Relaxed structures from a DFT study of C on Si's site near the interface of SiO2 on the polar faces of 4H-SiC

They can include metastable forms and reference structures, such as a clean host or a free molecule. Learned potentials proposed many of the starting structures, and made any amorphous part.

A periodic cell (C183H16O126Si239, charge -1, net moment 1 μB), relaxed in HSE06:
564
Lattice="10.6704 11.089 0 -11.524 11.089 0 -0.8096 0.6209 25.9901" pbc="T T T"
C 4.057 4.632 0.509
C 3.631 15.723 0.513
C 3.165 7.623 0.632
C 2.739 18.713 0.641
C 0.967 5.299 0.731
C -4.944 6.863 0.715
C 6.154 6.861 0.707
C -2.827 9.031 0.713
C 8.272 9.031 0.709
C -3.561 12.135 0.743
C 7.536 12.136 0.741
C -6.591 12.721 0.659
C 4.508 12.723 0.655
C 0.542 16.388 0.734
C 1.885 2.38 0.774
C -1.085 3.052 0.802
C -1.915 6.067 0.816
C 0.179 8.289 0.811
C -5.793 9.817 0.794
C 5.304 9.817 0.784
C -8.781 10.56 0.776
C 2.317 10.561 0.767
C -0.674 11.202 0.778
C 10.423 11.202 0.781
C 1.46 13.47 0.772
C -1.509 14.14 0.802
C -4.492 14.977 0.785
C 6.604 14.979 0.79
C -2.34 17.156 0.812
C -0.245 19.378 0.816
Si 2.749 5.85 1.176
Si -7.898 13.986 1.244
Si 3.2 13.986 1.244
Si 2.323 16.94 1.184
Si -6.223 8.086 1.345
Si 4.874 8.086 1.334
Si 1.892 8.818 1.348
Si -4.065 10.327 1.285
Si 7.033 10.327 1.277
Si -5.789 16.216 1.297
Si 5.307 16.218 1.305
Si 0.605 3.579 1.398
Si -2.362 4.32 1.403
Si -0.228 6.584 1.445
Si -3.246 7.321 1.36
Si -1.118 9.5 1.387
Si -7.064 11.043 1.376
Si 4.034 11.044 1.367
Si -10.067 11.751 1.397
Si 1.032 11.75 1.391
Si -4.928 13.264 1.362
Si 6.169 13.265 1.361
Si 0.18 14.668 1.399
Si -2.788 15.408 1.4
Si -0.654 17.673 1.447
Si -3.671 18.409 1.353
Si 1.466 19.907 1.358
Si -1.544 20.588 1.388
Si -1.892 12.454 1.511
Si 9.204 12.454 1.511
C 2.748 5.841 3.122
C 2.323 16.931 3.133
C -3.223 7.319 3.24
C -6.221 8.072 3.226
C 4.876 8.072 3.212
C 1.902 8.804 3.231
C -4.064 10.313 3.2
C 7.034 10.314 3.191
C 4.035 11.037 3.24
C -4.93 13.239 3.244
C 6.167 13.24 3.243
C -7.904 13.986 3.167
C 3.194 13.987 3.168
C -5.797 16.198 3.193
C 5.299 16.2 3.203
C -3.648 18.407 3.232
C 1.477 19.893 3.243
C 0.617 3.608 3.272
C -2.363 4.357 3.271
C -0.223 6.571 3.295
C -1.1 9.521 3.265
C -7.063 11.036 3.251
C -10.057 11.756 3.272
C 1.041 11.757 3.266
C -1.922 12.476 3.342
C 9.174 12.477 3.341
C 0.192 14.697 3.273
C -2.789 15.445 3.268
C -0.649 17.659 3.297
C -1.526 20.61 3.265
Si 2.34 4.125 3.825
Si 4.446 6.339 3.816
Si -4.507 8.572 3.843
Si 6.592 8.572 3.828
Si -6.216 14.475 3.847
Si 4.882 14.475 3.85
Si 1.915 15.213 3.83
Si 4.02 17.43 3.832
Si 0.209 1.895 3.931
Si -0.653 4.844 3.899
Si -3.661 5.595 3.861
Si 1.496 7.071 3.852
Si -1.517 7.804 3.894
Si -7.492 9.307 3.875
Si 3.604 9.308 3.858
Si 0.617 10.026 3.883
Si -2.372 10.75 3.908
Si 8.724 10.75 3.904
Si -5.354 11.518 3.871
Si 5.743 11.517 3.864
Si -8.34 12.268 3.865
Si 2.758 12.267 3.86
Si -0.216 12.983 3.929
Si -3.227 13.722 3.898
Si 7.87 13.722 3.898
Si -1.08 15.932 3.9
Si -4.088 16.684 3.855
Si 1.069 18.16 3.86
Si -1.944 18.892 3.892
Si 0.19 21.114 3.889
C 2.343 4.124 5.731
C -3.656 5.596 5.749
C 4.451 6.34 5.709
C 1.494 7.073 5.742
C -4.508 8.566 5.739
C 6.592 8.567 5.717
C 3.605 9.306 5.742
C -6.212 14.469 5.742
C 4.885 14.468 5.746
C 1.917 15.213 5.738
C -4.084 16.685 5.741
C 4.025 17.432 5.732
C 0.199 1.897 5.802
C -0.655 4.849 5.773
C -1.512 7.807 5.772
C -7.49 9.304 5.765
C 0.621 10.03 5.771
C -2.373 10.754 5.784
C 8.723 10.754 5.779
C -5.354 11.507 5.76
C 5.742 11.504 5.751
C -8.34 12.262 5.764
C 2.757 12.261 5.757
C -0.226 12.985 5.799
C -3.228 13.722 5.774
C 7.869 13.72 5.774
C -1.082 15.938 5.774
C 1.065 18.16 5.753
C -1.94 18.896 5.769
C 0.193 21.118 5.78
Si 4.884 8.066 6.338
Si 0.641 3.63 6.386
Si -2.37 4.361 6.377
Si 2.765 5.843 6.376
Si -0.213 6.579 6.372
Si -3.232 7.327 6.366
Si -6.212 8.066 6.375
Si 1.91 8.799 6.382
Si -1.084 9.53 6.404
Si -4.081 10.278 6.402
Si 7.014 10.274 6.393
Si -7.06 11.027 6.396
Si 4.036 11.022 6.386
Si -10.043 11.757 6.409
Si 1.057 11.755 6.406
Si -1.945 12.485 6.39
Si 9.149 12.482 6.392
Si -4.939 13.23 6.384
Si 6.158 13.223 6.381
Si -7.911 13.983 6.39
Si 3.187 13.977 6.392
Si 0.213 14.716 6.385
Si -2.799 15.452 6.377
Si -5.798 16.202 6.354
Si 5.302 16.198 6.364
Si 2.335 16.931 6.388
Si -0.647 17.667 6.377
Si -3.663 18.419 6.357
Si 1.48 19.886 6.395
Si -1.516 20.619 6.404
C -0.206 6.584 8.243
C -3.232 7.334 8.238
C 4.887 8.064 8.203
C -2.797 15.452 8.25
C -5.802 16.207 8.229
C 5.3 16.199 8.244
C -3.667 18.428 8.225
C 0.647 3.632 8.26
C -2.365 4.358 8.25
C 2.765 5.843 8.265
C -6.209 8.064 8.267
C -9.19 8.796 8.281
C 1.913 8.8 8.264
C -1.078 9.534 8.285
C -4.08 10.283 8.29
C 7.012 10.274 8.277
C -7.06 11.023 8.288
C 4.035 11.014 8.275
C -10.044 11.76 8.294
C 1.056 11.758 8.292
C -1.946 12.483 8.258
C 9.146 12.478 8.261
C -4.943 13.224 8.264
C 6.154 13.21 8.258
C -7.909 13.978 8.285
C 3.19 13.967 8.287
C 0.218 14.717 8.259
C 2.332 16.927 8.283
C -0.646 17.671 8.251
C -1.515 20.624 8.284
Si -1.927 6.117 8.825
Si 6.566 14.94 8.836
Si -4.54 14.964 8.839
Si -2.378 17.213 8.83
Si -1.055 3.105 8.851
Si 1.066 5.354 8.911
Si -4.93 6.829 8.89
Si -7.907 7.563 8.918
Si 3.21 7.572 8.888
Si 0.217 8.3 8.903
Si -2.793 9.047 8.905
Si -5.785 9.785 8.924
Si 5.304 9.76 8.902
Si -8.764 10.523 8.918
Si 2.337 10.518 8.917
Si -11.762 11.266 8.91
Si -0.66 11.268 8.91
Si -3.649 12.014 8.918
Si 7.44 11.993 8.921
Si -6.641 12.745 8.943
Si 4.459 12.723 8.943
Si -9.611 13.493 8.927
Si 1.484 13.488 8.927
Si -1.487 14.2 8.852
Si -7.487 15.704 8.917
Si 3.608 15.69 8.919
Si 0.621 16.435 8.914
Si -5.375 17.936 8.865
Si -0.232 19.39 8.904
Si -3.234 20.134 8.907
C -1.04 3.091 10.708
C -1.92 6.123 10.67
C -1.48 14.193 10.708
C 6.558 14.924 10.683
C -4.565 14.992 10.688
C -2.418 17.235 10.677
C 1.094 5.372 10.815
C -4.925 6.826 10.783
C 6.009 6.981 10.77
C -7.901 7.562 10.819
C 3.402 7.626 10.795
C 0.254 8.29 10.79
C -2.784 9.047 10.795
C 5.257 9.562 10.814
C -5.781 9.784 10.825
C -8.766 10.523 10.803
C 2.331 10.523 10.801
C -11.765 11.273 10.796
C -0.664 11.278 10.796
C -3.648 12.029 10.823
C 7.424 11.966 10.828
C -9.611 13.501 10.826
C 1.48 13.496 10.827
C -7.483 15.701 10.82
C 3.613 15.68 10.822
C 0.609 16.435 10.817
C -0.236 19.385 10.788
C -3.23 20.134 10.799
C -6.643 12.744 10.866
C 4.464 12.681 10.867
C 4.893 8.052 11.034
Si -2.361 4.354 11.088
Si -2.808 15.461 11.094
Si -5.323 5.084 11.386
Si -0.232 6.567 11.396
Si -3.205 7.299 11.385
Si -9.202 8.796 11.415
Si 1.989 8.791 11.433
Si -1.052 9.538 11.391
Si -4.068 10.288 11.437
Si -10.052 11.768 11.405
Si 1.052 11.759 11.409
Si 6.176 13.23 11.449
Si -4.924 13.283 11.448
Si -5.79 16.264 11.407
Si 2.333 16.923 11.45
Si -0.715 17.657 11.394
Si -3.726 18.427 11.413
Si -1.517 20.631 11.394
Si -1.522 1.411 11.452
Si 0.621 3.637 11.455
Si 2.834 5.895 11.461
Si -6.192 8.058 11.462
Si 6.972 10.204 11.464
Si 4.034 10.906 11.498
Si -7.07 11.002 11.48
Si -1.935 12.521 11.453
Si -7.92 14 11.5
Si 3.181 13.959 11.498
Si 0.173 14.711 11.456
C -2.355 4.341 12.809
C -2.788 15.433 12.815
C -5.277 5.079 13.263
C -0.275 6.533 13.293
C -3.192 7.27 13.277
C -9.218 8.795 13.287
C 1.906 8.794 13.306
C -1.072 9.555 13.255
C -4.073 10.284 13.323
C -10.045 11.769 13.26
C 1.052 11.764 13.262
C -5.713 16.197 13.29
C -0.718 17.622 13.288
C -3.641 18.371 13.311
C -1.507 20.649 13.255
C -1.512 1.454 13.42
C 0.573 3.633 13.404
C 2.804 5.874 13.356
C -6.175 8.054 13.401
C 7.017 10.268 13.354
C -7.075 10.982 13.402
C 4.02 10.967 13.415
C -1.938 12.544 13.425
C -4.902 13.275 13.371
C 6.196 13.263 13.376
C 0.137 14.714 13.406
C 2.357 16.944 13.35
C -7.938 14.016 13.454
C 3.158 14.004 13.456
Si -0.897 4.796 13.835
Si -3.455 5.436 13.784
Si -1.492 7.813 13.836
C 4.927 8.078 13.764
Si -1.334 15.884 13.84
Si -3.892 16.538 13.795
Si -1.936 18.907 13.842
Si -2.74 2.88 13.862
Si -6.542 6.295 13.913
Si 1.441 7.074 13.894
Si -10.481 10.046 13.875
Si 0.633 10.036 13.876
Si -2.359 10.775 13.917
Si 8.727 10.775 13.927
Si -3.168 13.976 13.869
Si 0.989 18.157 13.882
Si 0.227 1.878 13.982
Si 2.26 4.216 14.032
Si 4.567 6.354 13.993
Si -4.429 8.528 13.952
Si -7.542 9.215 14.026
Si -5.351 11.528 13.962
Si 5.74 11.507 13.964
Si -8.361 12.244 13.956
Si 2.743 12.223 13.955
Si -0.198 12.959 13.992
Si -6.173 14.516 13.954
Si 4.925 14.497 13.951
Si 1.822 15.279 14.032
Si 6.622 8.522 14.06
Si 3.583 9.195 14.127
C -2.374 4.407 15.123
C -2.802 15.495 15.13
H 1.271 7.123 15.343
H 0.836 18.222 15.33
O -6.307 6.158 15.543
O -1.556 7.942 15.467
O -10.416 10.213 15.519
O 0.63 10.221 15.518
O -2.36 10.513 15.548
O -1.907 19.053 15.473
O 0.428 1.657 15.644
O 4.713 6.018 15.612
O -4.102 8.564 15.584
O -7.773 8.936 15.644
O 8.803 10.538 15.561
O -5.457 11.542 15.581
O 5.636 11.565 15.582
O -8.57 12.121 15.587
O 2.519 12.117 15.586
O -6.001 14.633 15.595
O 5.084 14.717 15.583
O 2.002 4.48 15.654
O 7.093 8.584 15.67
O 3.152 9.043 15.75
O 0.003 12.748 15.655
O 1.57 15.569 15.65
Si -2.604 9.004 16.112
Si -2.943 20.117 16.144
H -2.391 4.447 16.208
Si -9.995 11.634 16.207
Si 1.102 11.62 16.21
H -2.814 15.53 16.215
Si -6.363 15.888 16.549
Si 4.755 15.999 16.509
H -0.71 1.761 17.07
Si 2.41 5.106 17.1
O 2.459 6.719 17.128
Si -8.029 8.243 17.101
Si -5.315 11.857 17.144
Si 5.787 11.865 17.141
H -1.126 12.849 17.076
Si 1.972 16.22 17.084
O 2.012 17.835 17.081
Si 3.025 8.248 17.154
O -4.072 12.865 17.334
O 7.017 12.892 17.331
O -7.668 15.55 17.448
O 3.451 15.659 17.4
O -4.832 5.272 17.646
O -2.342 8.954 17.681
O -6.636 12.591 17.748
O 4.456 12.582 17.742
O -5.27 16.266 17.674
O -2.663 20.057 17.715
O -6.574 8.189 17.789
O 4.506 8.221 17.797
O -9.878 11.485 17.811
O 1.241 11.458 17.81
O -1.081 1.566 17.94
O -5.066 10.424 17.872
O 6.06 10.441 17.866
O -1.501 12.643 17.942
O -9.028 9.088 18.054
O 2.016 9.019 18.169
O 1.491 4.56 18.322
O 1.079 15.68 18.321
Si -2.911 13.247 18.387
Si 8.181 13.263 18.382
O -2.381 3.795 18.516
O -2.805 14.867 18.526
Si -5.534 9.073 18.634
Si 5.575 9.09 18.615
O -2.148 6.496 18.722
O -2.583 17.573 18.709
Si -2.71 8.004 18.928
Si -9.629 10.311 18.927
Si -3.116 19.093 18.922
O -4.321 8.083 19.026
Si 1.466 10.311 18.96
O -4.727 19.189 18.984
Si 4.117 13.318 19.145
Si -5.231 5.049 19.241
Si -6.992 13.304 19.163
O -8.559 13.661 19.316
O 2.554 13.697 19.284
Si -5.662 16.105 19.271
O 5.034 14.593 19.434
Si -2.41 5.087 19.49
O -6.082 14.569 19.511
Si -2.839 16.17 19.487
Si 1.451 14.806 19.647
Si 1.868 3.698 19.651
H -6.274 5.959 19.704
O 0.051 10.082 19.697
H -6.695 17.038 19.714
O -0.364 21.103 19.656
O -3.339 12.543 19.781
O 7.756 12.565 19.78
O -6.244 9.528 19.999
O 4.887 9.567 19.989
O -3.889 5.244 20.126
O -4.311 16.318 20.14
O 0.508 3.008 20.197
O -8.594 10.638 20.154
O 2.518 10.664 20.166
O 0.093 14.11 20.188
O -2.062 8.622 20.258
O -6.567 12.221 20.274
O 4.534 12.259 20.282
O -2.487 19.678 20.28
O -1.33 4.86 20.662
Si -7.047 10.743 20.668
Si 4.068 10.768 20.662
O -1.745 15.958 20.652
Si -1.022 9.708 20.835
Si -1.439 20.777 20.816
O 2.42 4.654 20.871
O 2.002 15.754 20.872
Si -0.527 3.605 21.3
O 9.248 10.982 21.308
Si -2.859 12.265 21.29
Si 8.248 12.258 21.278
Si -0.949 14.701 21.29
O -1.87 10.983 21.356
O -1.991 13.564 21.737
O -1.564 2.465 21.75
O 1.051 6.698 21.766
O 0.631 17.794 21.767
O -0.255 9.01 22.08
O -0.668 20.107 22.076
Si 1.65 5.244 22.172
O -6.584 10.672 22.221
O 4.522 10.686 22.218
O -4.191 12.045 22.207
O 6.924 12.028 22.204
Si 1.227 16.339 22.174
O 0.407 4.222 22.493
O -0.015 15.314 22.487
Si 0.191 7.632 22.766
Si -0.23 18.729 22.767
Si -5.482 11.528 23.062
Si 5.626 11.532 23.062
O -1.127 6.787 23.225
O -1.546 17.88 23.225
O 2.535 5.492 23.506
O 2.108 16.587 23.511
O -6.311 12.65 23.845
O 4.8 12.662 23.841
O 1.144 7.917 24.049
O -2.268 4.46 24.127
O -2.69 15.551 24.129
O 0.72 19.014 24.053
O -7.403 14.788 24.242
O 3.69 14.791 24.24
O -1.336 2.034 24.344
O -6.025 5.997 24.327
O -7.166 8.187 24.29
O -4.426 8.25 24.306
O 3.931 8.186 24.282
O 2.375 10.116 24.346
O -4.93 10.654 24.293
O 6.168 10.657 24.295
O -1.769 13.121 24.338
O -6.452 17.085 24.321
O -4.851 19.34 24.299
O -8.717 10.12 24.357
O -2.387 10.378 24.362
O -11.099 11.248 24.357
O -0.002 11.254 24.35
O -8.903 12.675 24.389
O 2.204 12.671 24.38
O -2.813 21.47 24.358
Si -1.509 5.874 24.493
Si -1.929 16.966 24.492
Si -7.846 16.262 24.613
Si 3.25 16.264 24.617
Si -5.783 7.517 24.84
Si 5.314 7.517 24.832
Si -8.66 8.566 24.783
Si 2.436 8.563 24.775
Si -3.787 9.678 24.85
Si 7.313 9.678 24.846
Si -7.448 13.292 24.766
Si 3.656 13.294 24.761
Si -9.6 11.325 24.926
Si 1.498 11.324 24.917
Si -1.466 11.63 24.908
Si 9.632 11.63 24.91
Si -2.299 3.122 25.071
Si -2.726 14.211 25.071
O -0.102 5.663 25.311
O -0.523 16.755 25.313
O -2.546 6.761 25.373
O -4.077 13.233 25.358
O 7.021 13.235 25.357
O -2.966 17.853 25.371
H 0.992 3.008 25.67
H -0.654 8.864 25.707
H -6.632 10.449 25.692
H 4.466 10.451 25.682
H 0.567 14.101 25.668
H -5.27 15.582 25.682
H 5.825 15.589 25.686
H -1.072 19.954 25.713
